Relaxed structures from a DFT study of C on Si's site near the interface of SiO2 on the polar faces of 4H-SiC

They can include metastable forms and reference structures, such as a clean host or a free molecule. Learned potentials proposed many of the starting structures, and made any amorphous part.

A periodic cell (C92H8O63Si119, charge -2), relaxed in r2SCAN:
282
Lattice="11.0972 0 0 -0.4268 11.089 0 -0.8096 0.6209 25.9901" pbc="T T T"
C 4.061 4.64 0.492
C 4.935 1.64 0.636
C 3.169 7.635 0.614
C 7.963 1.053 0.735
C 0.978 5.306 0.726
C 6.162 6.867 0.689
C 8.279 9.034 0.694
C 10.854 0.115 0.753
C 1.894 2.391 0.752
C 10.016 3.061 0.772
C 7.034 3.898 0.77
C 9.185 6.071 0.805
C 0.186 8.294 0.797
C 5.306 9.822 0.777
C 2.318 10.571 0.752
Si 3.634 2.904 1.234
Si 2.765 5.86 1.171
Si 6.592 2.185 1.349
Si 5.733 5.133 1.297
Si 7.855 7.327 1.349
Si 4.879 8.089 1.332
Si 1.897 8.826 1.338
Si 7.037 10.328 1.276
Si 1.458 0.673 1.381
Si 0.608 3.578 1.386
Si 8.739 4.322 1.381
Si -0.225 6.59 1.435
Si 9.984 9.505 1.377
Si 4.036 11.051 1.358
Si 9.644 1.371 1.494
C 2.754 5.841 3.121
C 6.592 2.15 3.23
C 3.618 2.898 3.163
C 5.728 5.111 3.193
C 7.877 7.316 3.229
C 4.878 8.073 3.211
C 1.907 8.801 3.225
C 7.037 10.307 3.189
C 4.036 11.039 3.235
C 1.47 0.664 3.258
C 9.602 1.391 3.327
C 0.619 3.61 3.259
C 8.737 4.354 3.255
C -0.222 6.574 3.283
C 10.001 9.524 3.257
Si 5.31 3.381 3.835
Si 2.336 4.122 3.824
Si 4.448 6.339 3.814
Si 6.589 8.568 3.83
Si 6.175 0.423 3.857
Si 3.183 1.174 3.856
Si 0.21 1.893 3.91
Si 8.296 2.625 3.89
Si 10.448 4.841 3.888
Si 7.437 5.588 3.852
Si 1.497 7.064 3.85
Si 9.583 7.802 3.882
Si 3.608 9.305 3.86
Si 0.623 10.021 3.877
Si 8.724 10.753 3.893
C 5.308 3.358 5.743
C 2.34 4.104 5.737
C 7.438 5.576 5.743
C 4.448 6.321 5.725
C 1.489 7.054 5.747
C 6.587 8.543 5.733
C 6.166 0.398 5.751
C 3.18 1.151 5.76
C 0.196 1.878 5.794
C 8.293 2.615 5.772
C 10.438 4.832 5.771
C 9.581 7.788 5.768
C 3.604 9.282 5.755
C 0.62 10.009 5.773
C 8.722 10.738 5.777
Si 1.48 0.652 6.404
Si 9.575 1.38 6.39
Si 6.585 2.12 6.382
Si 3.609 2.873 6.388
Si 0.638 3.612 6.386
Si 8.723 4.345 6.375
Si 5.728 5.091 6.36
Si 2.757 5.826 6.383
Si -0.218 6.562 6.376
Si 7.862 7.309 6.36
Si 4.882 8.048 6.366
Si 1.908 8.78 6.389
Si 10.011 9.515 6.395
Si 7.012 10.262 6.39
Si 4.034 11.007 6.387
C 5.73 5.104 8.248
C 7.867 7.327 8.239
C 1.483 0.667 8.299
C 9.577 1.391 8.272
C 6.585 2.12 8.272
C 3.616 2.884 8.295
C 0.644 3.625 8.271
C 8.732 4.356 8.261
C 2.763 5.839 8.289
C -0.211 6.58 8.259
C 4.891 8.059 8.263
C 1.916 8.792 8.287
C 10.019 9.535 8.282
C 7.018 10.273 8.284
C 4.037 11.019 8.287
Si 6.997 3.853 8.85
Si 9.163 6.114 8.843
Si 7.875 0.909 8.926
Si 4.886 1.649 8.946
Si 1.913 2.4 8.93
Si 10.038 3.11 8.868
Si 4.038 4.608 8.926
Si 1.057 5.347 8.92
Si 6.168 6.827 8.883
Si 3.2 7.564 8.925
Si 0.206 8.304 8.907
Si 8.304 9.046 8.894
Si 5.312 9.781 8.912
Si 2.337 10.522 8.92
Si -0.659 11.265 8.913
C 10.048 3.112 10.738
C 6.996 3.851 10.709
C 9.16 6.136 10.703
C 1.915 2.421 10.842
C 4.046 4.62 10.837
C 1.062 5.357 10.839
C 6.175 6.83 10.778
C 3.219 7.58 10.845
C 0.213 8.309 10.801
C 8.313 9.058 10.782
C 5.318 9.79 10.814
C 2.338 10.535 10.814
C -0.657 11.284 10.806
C 7.883 0.916 10.855
C 4.889 1.654 10.876
Si 8.733 4.372 11.14
Si 1.481 0.685 11.419
Si 5.78 5.093 11.406
Si -0.257 6.575 11.411
Si 7.871 7.33 11.39
Si 1.919 8.808 11.431
Si 10.027 9.551 11.398
Si 7.025 10.253 11.44
Si 9.595 1.431 11.467
Si 6.609 2.163 11.472
Si 3.613 2.908 11.507
Si 0.605 3.631 11.475
Si 2.78 5.859 11.472
Si 4.942 8.07 11.474
Si 4.033 11.001 11.479
C 8.722 4.377 12.871
C 1.486 0.676 13.282
C 5.822 5.064 13.293
C -0.309 6.553 13.311
C 7.789 7.411 13.297
C 1.929 8.794 13.314
C 10.041 9.565 13.278
C 6.999 10.1 13.34
C 9.568 1.443 13.447
C 6.629 2.137 13.418
C 0.565 3.634 13.432
C 2.811 5.89 13.388
C 5.123 8.098 13.437
C 4.031 10.976 13.41
C 3.587 2.92 13.477
Si 7.609 5.495 13.847
Si 9.557 7.84 13.829
C 6.696 8.532 13.85
Si 8.347 2.887 13.928
Si 10.193 4.813 13.888
Si 4.624 6.332 13.947
Si 1.417 7.086 13.911
Si 0.648 10.04 13.898
Si 8.711 10.741 13.922
Si 6.184 0.353 13.982
Si 3.172 1.147 13.967
Si 0.221 1.869 13.996
Si 5.354 3.392 13.977
Si 3.641 9.21 14.046
Si 2.262 4.205 14.053
C 8.713 4.425 15.192
O 6.851 8.538 15.302
H 1.24 7.155 15.358
O 9.448 7.922 15.466
O 2.965 1.03 15.605
O 5.497 3.611 15.622
O 4.798 6.165 15.587
O 0.686 10.205 15.552
O 8.648 10.477 15.557
O 5.621 11.445 15.606
O 0.422 1.649 15.67
O 2.016 4.466 15.681
O 3.362 8.929 15.668
Si 8.309 8.946 16.007
Si 1.537 0.547 16.222
H 8.7 4.465 16.279
Si 5.188 4.909 16.537
H 10.372 1.707 17.077
Si 2.401 5.129 17.11
O 2.417 6.747 17.115
Si 3.08 8.232 17.114
Si 6.19 0.688 17.16
O 7.41 1.731 17.333
O 3.884 4.582 17.445
O 8.441 8.849 17.591
O 4.851 1.407 17.747
O 6.273 5.271 17.682
O 1.659 0.428 17.828
O 4.528 8.12 17.818
O 9.988 1.499 17.943
O 6.024 10.356 17.919
O 2.113 9.118 18.074
O 1.497 4.574 18.337
Si 8.578 2.115 18.38
O 8.694 3.737 18.522
O 8.882 6.447 18.694
Si 5.521 9.022 18.7
Si 8.286 7.942 18.909
Si 1.474 10.335 18.933
Si 4.539 2.181 19.139
O 6.692 8.014 19.185
O 2.982 2.585 19.281
Si 5.864 5.002 19.267
O 5.487 3.44 19.398
Si 8.671 5.04 19.487
O 0.045 10.022 19.605
Si 1.876 3.691 19.656
O 8.139 1.421 19.775
H 4.809 5.879 19.761
O 4.755 9.513 20.017
O 0.519 2.982 20.191
O 7.206 5.178 20.162
O 9.036 8.608 20.16
O 2.458 10.687 20.196
O 4.953 1.137 20.293
O 9.791 4.85 20.629
Si 4.013 10.758 20.703
Si 10.072 9.68 20.766
O 2.431 4.631 20.883
Si 8.652 1.145 21.277
Si -0.525 3.587 21.29
O 9.235 10.963 21.291
O 9.513 2.456 21.71
O 1.046 6.681 21.736
O -0.255 8.992 22.011
O 7.333 0.919 22.202
Si 1.647 5.237 22.18
O 4.498 10.671 22.243
O 0.402 4.205 22.486
Si 0.193 7.631 22.74
Si 5.609 11.527 23.082
O 9.967 6.794 23.19
O 2.523 5.509 23.506
O 5.212 1.586 23.822
O 1.151 7.94 24.007
O 8.852 4.463 24.08
O 4.108 3.71 24.202
O 9.759 2.035 24.305
O 5.071 6.004 24.29
O 3.936 8.199 24.257
O 6.672 8.259 24.262
O 2.383 10.131 24.319
O 8.702 10.388 24.315
O 6.158 10.659 24.308
O -0.001 11.245 24.321
O 2.617 1.594 24.351
Si 9.595 5.883 24.474
Si 3.677 5.182 24.614
Si 4.068 2.218 24.755
Si 5.318 7.522 24.82
Si 2.441 8.577 24.764
Si 7.317 9.676 24.841
Si 1.497 11.331 24.907
Si 9.632 11.632 24.89
Si 8.799 3.131 25.046
O 7.441 2.16 25.314
O -0.085 5.688 25.276
O 8.548 6.773 25.34
H 1.002 3.026 25.647
H 6.258 4.505 25.666
H -0.646 8.867 25.692
H 4.462 10.456 25.676

A periodic cell (C92H8O63Si119, charge -1, net moment 1 μB), relaxed in r2SCAN:
282
Lattice="11.0972 0 0 -0.4268 11.089 0 -0.8096 0.6209 25.9901" pbc="T T T"
C 4.06 4.637 0.501
C 4.932 1.637 0.644
C 3.166 7.626 0.615
C 7.962 1.043 0.731
C 0.972 5.303 0.723
C 6.156 6.865 0.692
C 8.276 9.029 0.696
C 10.851 0.113 0.757
C 1.886 2.384 0.755
C 10.015 3.053 0.78
C 7.034 3.892 0.77
C 9.184 6.069 0.808
C 0.183 8.291 0.796
C 5.303 9.818 0.777
C 2.317 10.562 0.753
Si 3.626 2.9 1.234
Si 2.753 5.855 1.169
Si 6.597 2.178 1.345
Si 5.738 5.132 1.29
Si 7.853 7.323 1.348
Si 4.875 8.087 1.327
Si 1.895 8.82 1.339
Si 7.033 10.323 1.268
Si 1.46 0.663 1.377
Si 0.607 3.581 1.382
Si 8.739 4.32 1.387
Si -0.225 6.587 1.433
Si 9.983 9.501 1.374
Si 4.034 11.045 1.36
Si 9.634 1.367 1.492
C 2.753 5.847 3.122
C 6.597 2.155 3.229
C 3.622 2.902 3.158
C 5.731 5.115 3.188
C 7.878 7.322 3.228
C 4.879 8.075 3.209
C 1.908 8.807 3.226
C 7.037 10.315 3.185
C 4.037 11.039 3.236
C 1.471 0.671 3.255
C 9.606 1.391 3.324
C 0.622 3.613 3.257
C 8.739 4.36 3.257
C -0.219 6.575 3.284
C 10.003 9.524 3.253
Si 5.312 3.391 3.841
Si 2.344 4.13 3.823
Si 4.451 6.344 3.824
Si 6.594 8.574 3.836
Si 6.174 0.432 3.86
Si 3.188 1.182 3.858
Si 0.215 1.899 3.92
Si 8.302 2.636 3.89
Si 10.448 4.847 3.893
Si 7.441 5.597 3.854
Si 1.499 7.075 3.854
Si 9.585 7.807 3.889
Si 3.609 9.31 3.865
Si 0.623 10.029 3.881
Si 8.73 10.754 3.898
C 6.175 0.422 5.748
C 5.316 3.386 5.737
C 2.349 4.131 5.733
C 7.446 5.6 5.742
C 4.458 6.348 5.725
C 1.497 7.077 5.748
C 6.595 8.57 5.731
C 3.19 1.177 5.757
C 0.209 1.902 5.789
C 8.303 2.637 5.766
C 10.448 4.854 5.769
C 9.59 7.811 5.768
C 3.613 9.308 5.756
C 0.628 10.033 5.773
C 8.732 10.759 5.774
Si 1.488 0.673 6.41
Si 9.588 1.401 6.388
Si 6.589 2.144 6.379
Si 3.619 2.897 6.392
Si 0.646 3.634 6.388
Si 8.733 4.367 6.38
Si 5.734 5.115 6.365
Si 2.769 5.85 6.391
Si -0.213 6.583 6.382
Si 7.87 7.333 6.369
Si 4.89 8.072 6.376
Si 1.915 8.802 6.399
Si 10.017 9.536 6.407
Si 7.022 10.283 6.399
Si 4.043 11.031 6.396
C 9.591 1.401 8.25
C 5.732 5.118 8.243
C 7.868 7.341 8.238
C 1.488 0.676 8.294
C 6.585 2.138 8.251
C 3.62 2.892 8.287
C 0.653 3.637 8.262
C 8.737 4.368 8.253
C 2.768 5.851 8.287
C -0.209 6.589 8.256
C 4.896 8.072 8.264
C 1.919 8.801 8.287
C 10.021 9.541 8.285
C 7.025 10.291 8.281
C 4.043 11.027 8.286
Si 6.998 3.865 8.847
Si 9.162 6.127 8.848
Si 7.885 0.936 8.915
Si 4.893 1.657 8.949
Si 1.917 2.407 8.936
Si 10.047 3.115 8.861
Si 4.04 4.614 8.929
Si 1.06 5.355 8.925
Si 6.17 6.838 8.895
Si 3.207 7.575 8.939
Si 0.208 8.31 8.919
Si 8.302 9.057 8.919
Si 5.322 9.792 8.933
Si 2.342 10.529 8.929
Si -0.657 11.273 8.919
C 10.061 3.107 10.718
C 6.989 3.857 10.694
C 9.154 6.136 10.7
C 7.893 0.951 10.79
C 1.915 2.413 10.838
C 4.042 4.612 10.833
C 1.058 5.354 10.831
C 6.17 6.827 10.78
C 0.21 8.303 10.806
C 8.3 9.056 10.802
C 5.327 9.79 10.822
C 2.34 10.529 10.812
C -0.661 11.281 10.807
C 4.891 1.654 10.874
C 3.224 7.575 10.85
Si 8.735 4.363 11.119
Si 1.48 0.675 11.425
Si 5.776 5.093 11.408
Si -0.26 6.572 11.413
Si 7.857 7.324 11.419
Si 1.922 8.803 11.443
Si 10.014 9.547 11.416
Si 9.587 1.433 11.467
Si 6.623 2.166 11.467
Si 3.611 2.9 11.513
Si 0.611 3.63 11.47
Si 2.775 5.852 11.474
Si 4.956 8.073 11.502
Si 7.032 10.312 11.473
Si 4.045 10.993 11.494
C 8.745 4.333 12.841
C 7.051 10.422 13.248
C 1.489 0.672 13.281
C 5.809 5.058 13.289
C -0.318 6.545 13.309
C 7.761 7.271 13.337
C 1.94 8.79 13.319
C 10.023 9.557 13.282
C 9.61 1.461 13.45
C 6.622 2.196 13.4
C 0.576 3.633 13.422
C 2.783 5.863 13.377
C 4.047 10.975 13.407
C 3.587 2.913 13.473
C 5.113 8.004 13.464
Si 7.626 5.409 13.821
Si 9.527 7.823 13.829
Si 6.224 0.407 13.943
Si 8.364 2.866 13.891
Si 10.193 4.793 13.868
Si 4.575 6.283 13.947
Si 1.413 7.081 13.908
Si 0.635 10.032 13.902
Si 8.673 10.772 13.902
Si 3.185 1.13 13.968
Si 0.234 1.875 14.001
Si 5.352 3.399 13.978
C 6.598 8.032 13.983
Si 2.256 4.193 14.051
Si 3.674 9.201 14.058
C 8.722 4.386 15.165
O 6.818 8.387 15.335
H 1.242 7.148 15.356
O 9.434 7.909 15.459
O 8.594 10.451 15.536
O 6.049 0.413 15.575
O 2.973 1.023 15.603
O 5.498 3.605 15.622
O 4.748 6.13 15.585
O 0.682 10.207 15.553
O 0.438 1.66 15.67
O 2 4.467 15.675
O 3.368 8.927 15.675
Si 8.27 8.919 15.982
Si 1.544 0.547 16.221
H 8.702 4.426 16.251
Si 5.167 4.891 16.543
Si 6.189 0.696 17.133
H 10.38 1.707 17.09
Si 2.389 5.121 17.11
O 2.409 6.739 17.117
Si 3.077 8.224 17.117
O 7.414 1.734 17.332
O 3.866 4.556 17.45
O 8.43 8.846 17.57
O 6.256 5.271 17.679
O 1.664 0.43 17.827
O 4.857 1.41 17.754
O 4.517 8.107 17.833
O 6.011 10.349 17.875
O 9.992 1.501 17.954
O 2.106 9.112 18.073
O 1.484 4.566 18.339
Si 8.578 2.118 18.377
O 8.694 3.74 18.518
O 8.886 6.449 18.688
Si 5.525 9.024 18.682
Si 8.285 7.946 18.889
Si 1.479 10.335 18.929
Si 4.543 2.185 19.141
O 6.693 8.017 19.176
O 2.982 2.58 19.29
Si 5.86 5.009 19.268
O 5.482 3.448 19.408
Si 8.669 5.045 19.479
O 0.052 10.032 19.613
Si 1.873 3.683 19.654
O 8.137 1.429 19.779
H 4.806 5.887 19.764
O 4.783 9.532 20.011
O 9.037 8.613 20.143
O 0.518 2.976 20.201
O 7.205 5.186 20.158
O 2.467 10.682 20.191
O 4.954 1.15 20.307
O 9.785 4.849 20.629
Si 4.021 10.762 20.691
Si 10.067 9.684 20.754
O 2.424 4.628 20.886
Si 8.654 1.148 21.273
Si -0.532 3.587 21.286
O 9.232 10.962 21.298
O 9.511 2.456 21.726
O 1.047 6.685 21.742
O -0.27 8.994 22.013
O 7.339 0.919 22.214
Si 1.639 5.234 22.174
O 4.493 10.67 22.243
O 0.389 4.212 22.492
Si 0.184 7.635 22.73
Si 5.61 11.521 23.071
O 9.961 6.792 23.194
O 2.515 5.505 23.511
O 5.221 1.576 23.838
O 1.135 7.94 24.014
O 8.833 4.463 24.098
O 4.106 3.704 24.221
O 9.773 2.038 24.317
O 5.071 5.994 24.303
O 3.93 8.183 24.26
O 6.674 8.248 24.274
O 2.389 10.123 24.332
O 8.703 10.383 24.328
O 6.152 10.651 24.309
O -0.001 11.236 24.328
O 2.619 1.588 24.364
Si 9.592 5.88 24.468
Si 3.671 5.179 24.606
Si 4.072 2.209 24.753
Si 5.316 7.516 24.815
Si 2.434 8.565 24.754
Si 7.313 9.673 24.834
Si 1.498 11.323 24.903
Si 9.633 11.629 24.885
Si 8.802 3.125 25.045
O 7.45 2.142 25.321
O -0.09 5.675 25.28
O 8.55 6.769 25.348
H 0.995 3.017 25.65
H 6.256 4.501 25.666
H -0.646 8.864 25.691
H 4.46 10.452 25.675

A periodic cell (C92H8O63Si119), relaxed in r2SCAN:
282
Lattice="11.0972 0 0 -0.4268 11.089 0 -0.8096 0.6209 25.9901" pbc="T T T"
C 4.06 4.635 0.502
C 4.932 1.636 0.646
C 3.167 7.624 0.616
C 7.962 1.041 0.732
C 0.972 5.301 0.723
C 6.157 6.863 0.693
C 8.276 9.027 0.696
C 10.851 0.112 0.758
C 1.887 2.383 0.756
C 10.015 3.052 0.781
C 7.034 3.89 0.772
C 9.184 6.067 0.808
C 0.183 8.289 0.797
C 5.303 9.817 0.778
C 2.317 10.561 0.754
Si 3.626 2.9 1.232
Si 2.753 5.854 1.166
Si 6.597 2.176 1.343
Si 5.739 5.13 1.288
Si 7.854 7.321 1.345
Si 4.876 8.085 1.324
Si 1.895 8.819 1.336
Si 7.034 10.322 1.265
Si 1.46 0.662 1.375
Si 0.606 3.58 1.38
Si 8.739 4.318 1.385
Si -0.225 6.586 1.43
Si 9.983 9.5 1.371
Si 4.034 11.044 1.358
Si 9.634 1.365 1.491
C 2.753 5.845 3.123
C 6.597 2.153 3.231
C 3.622 2.9 3.161
C 5.731 5.112 3.19
C 7.878 7.32 3.229
C 4.879 8.072 3.21
C 1.907 8.806 3.226
C 7.037 10.313 3.186
C 4.037 11.038 3.237
C 1.47 0.67 3.256
C 9.605 1.39 3.327
C 0.621 3.611 3.26
C 8.739 4.357 3.259
C -0.219 6.573 3.285
C 10.003 9.523 3.254
Si 5.313 3.388 3.84
Si 2.343 4.128 3.82
Si 4.451 6.342 3.819
Si 1.5 7.074 3.849
Si 6.594 8.572 3.83
Si 6.174 0.431 3.856
Si 3.187 1.181 3.853
Si 0.213 1.897 3.919
Si 8.301 2.634 3.888
Si 10.448 4.846 3.89
Si 7.441 5.595 3.85
Si 9.585 7.806 3.884
Si 3.609 9.308 3.86
Si 0.623 10.028 3.876
Si 8.73 10.753 3.894
C 6.175 0.42 5.75
C 5.317 3.382 5.742
C 2.347 4.129 5.735
C 7.446 5.597 5.743
C 4.458 6.344 5.725
C 1.498 7.076 5.747
C 6.595 8.568 5.73
C 3.188 1.176 5.757
C 0.205 1.901 5.795
C 8.302 2.635 5.771
C 10.447 4.853 5.771
C 9.59 7.81 5.767
C 3.612 9.306 5.755
C 0.628 10.032 5.771
C 8.73 10.758 5.776
Si 1.487 0.672 6.404
Si 9.583 1.399 6.39
Si 6.591 2.139 6.38
Si 3.617 2.896 6.388
Si 0.644 3.632 6.386
Si 8.732 4.365 6.376
Si 5.734 5.112 6.36
Si 2.768 5.848 6.385
Si -0.212 6.582 6.375
Si 7.87 7.33 6.358
Si 4.889 8.069 6.366
Si 1.914 8.801 6.39
Si 10.018 9.535 6.396
Si 7.02 10.281 6.39
Si 4.041 11.03 6.387
C 5.733 5.112 8.244
C 7.869 7.338 8.233
C 1.486 0.677 8.294
C 9.581 1.398 8.266
C 6.589 2.13 8.266
C 3.62 2.891 8.289
C 0.649 3.635 8.267
C 8.736 4.365 8.257
C 2.767 5.849 8.286
C -0.207 6.588 8.254
C 4.895 8.068 8.259
C 1.918 8.802 8.283
C 10.023 9.542 8.28
C 7.022 10.284 8.281
C 4.041 11.027 8.284
Si 6.999 3.861 8.848
Si 9.166 6.124 8.837
Si 7.879 0.917 8.925
Si 4.889 1.657 8.944
Si 1.916 2.408 8.931
Si 10.042 3.115 8.864
Si 4.04 4.615 8.925
Si 1.061 5.355 8.921
Si 6.171 6.834 8.882
Si 3.203 7.573 8.925
Si 0.209 8.308 8.907
Si 8.307 9.052 8.894
Si 5.315 9.788 8.914
Si 2.34 10.529 8.919
Si -0.657 11.273 8.912
C 10.05 3.107 10.73
C 6.991 3.847 10.702
C 9.161 6.137 10.691
C 7.881 0.913 10.848
C 1.913 2.42 10.839
C 4.046 4.617 10.834
C 1.061 5.356 10.835
C 6.173 6.829 10.772
C 3.219 7.579 10.84
C 0.211 8.306 10.799
C 8.312 9.054 10.78
C 5.317 9.789 10.81
C 2.337 10.533 10.808
C -0.659 11.285 10.805
C 4.887 1.655 10.875
Si 8.732 4.37 11.123
Si 1.481 0.684 11.418
Si 5.78 5.097 11.401
Si -0.254 6.575 11.407
Si 7.869 7.328 11.386
Si 1.919 8.808 11.432
Si 10.028 9.552 11.399
Si 7.024 10.252 11.44
Si 9.589 1.43 11.466
Si 6.612 2.158 11.47
Si 3.609 2.909 11.51
Si 0.609 3.633 11.471
Si 2.78 5.859 11.474
Si 4.943 8.072 11.475
Si 4.034 11.001 11.482
C 8.727 4.384 12.85
C 1.487 0.687 13.276
C 5.825 5.074 13.285
C -0.305 6.559 13.307
C 7.795 7.413 13.29
C 1.932 8.804 13.308
C 10.044 9.57 13.273
C 7.002 10.107 13.334
C 9.569 1.449 13.444
C 6.632 2.143 13.411
C 0.567 3.642 13.426
C 2.815 5.898 13.384
C 5.125 8.105 13.431
C 4.032 10.984 13.406
C 3.592 2.929 13.473
Si 7.615 5.498 13.826
Si 9.559 7.845 13.835
C 6.7 8.537 13.849
Si 8.349 2.902 13.902
Si 10.192 4.818 13.874
Si 1.425 7.096 13.911
Si 0.651 10.051 13.898
Si 8.712 10.744 13.924
Si 6.185 0.358 13.985
Si 3.175 1.154 13.971
Si 0.224 1.876 14.005
Si 5.358 3.401 13.985
Si 4.628 6.341 13.95
Si 2.264 4.216 14.057
Si 3.643 9.217 14.053
C 8.714 4.439 15.173
O 6.855 8.541 15.291
H 1.243 7.17 15.356
O 9.448 7.928 15.464
O 0.686 10.217 15.546
O 2.966 1.038 15.602
O 5.514 3.624 15.618
O 4.817 6.173 15.581
O 8.648 10.481 15.553
O 5.626 11.455 15.601
O 0.428 1.66 15.666
O 1.997 4.485 15.674
O 3.362 8.932 15.664
Si 8.309 8.952 16.014
Si 1.54 0.554 16.229
H 8.697 4.476 16.259
Si 5.191 4.917 16.543
H 10.387 1.727 17.111
Si 2.395 5.136 17.112
O 2.419 6.753 17.101
Si 3.08 8.239 17.12
Si 6.2 0.688 17.163
O 7.424 1.73 17.322
O 3.878 4.58 17.425
O 8.444 8.851 17.591
O 4.861 1.404 17.75
O 6.274 5.283 17.682
O 1.658 0.435 17.83
O 4.527 8.127 17.818
O 6.035 10.351 17.905
O 9.991 1.495 17.962
O 2.107 9.127 18.067
O 1.498 4.578 18.338
Si 8.579 2.12 18.384
O 8.696 3.743 18.509
O 8.889 6.448 18.687
Si 5.527 9.024 18.7
Si 8.289 7.94 18.911
Si 1.474 10.341 18.938
Si 4.547 2.185 19.14
O 6.695 8.011 19.18
O 2.99 2.592 19.275
Si 5.872 5.007 19.272
O 5.498 3.443 19.384
Si 8.678 5.042 19.48
O 0.046 10.03 19.611
Si 1.881 3.691 19.657
O 8.128 1.432 19.779
H 4.811 5.878 19.763
O 4.771 9.526 20.017
O 0.527 2.978 20.194
O 7.215 5.182 20.162
O 9.039 8.606 20.16
O 2.464 10.69 20.194
O 4.956 1.147 20.301
O 9.798 4.847 20.623
Si 4.017 10.764 20.7
Si 10.069 9.684 20.765
O 2.433 4.633 20.886
Si 8.652 1.15 21.275
Si -0.522 3.585 21.286
O 9.227 10.962 21.295
O 9.517 2.455 21.718
O 1.048 6.686 21.742
O -0.262 8.998 22.018
O 7.338 0.922 22.216
Si 1.643 5.237 22.175
O 4.492 10.676 22.247
O 0.398 4.21 22.49
Si 0.186 7.634 22.733
Si 5.612 11.523 23.077
O 9.963 6.792 23.194
O 2.518 5.509 23.513
O 5.224 1.578 23.844
O 1.136 7.938 24.018
O 8.833 4.462 24.098
O 4.103 3.704 24.221
O 9.771 2.036 24.314
O 5.074 5.991 24.306
O 3.932 8.182 24.261
O 6.677 8.246 24.274
O 2.391 10.122 24.333
O 8.705 10.381 24.328
O 6.153 10.649 24.311
O -0.001 11.234 24.329
O 2.619 1.588 24.365
Si 9.592 5.879 24.468
Si 3.673 5.179 24.606
Si 4.071 2.209 24.753
Si 5.318 7.514 24.814
Si 2.436 8.563 24.754
Si 7.315 9.671 24.834
Si 1.498 11.322 24.902
Si 9.633 11.628 24.883
Si 8.802 3.124 25.044
O 7.451 2.139 25.323
O -0.09 5.671 25.281
O 8.552 6.768 25.35
H 0.996 3.017 25.651
H 6.257 4.499 25.667
H -0.647 8.862 25.691
H 4.46 10.45 25.676
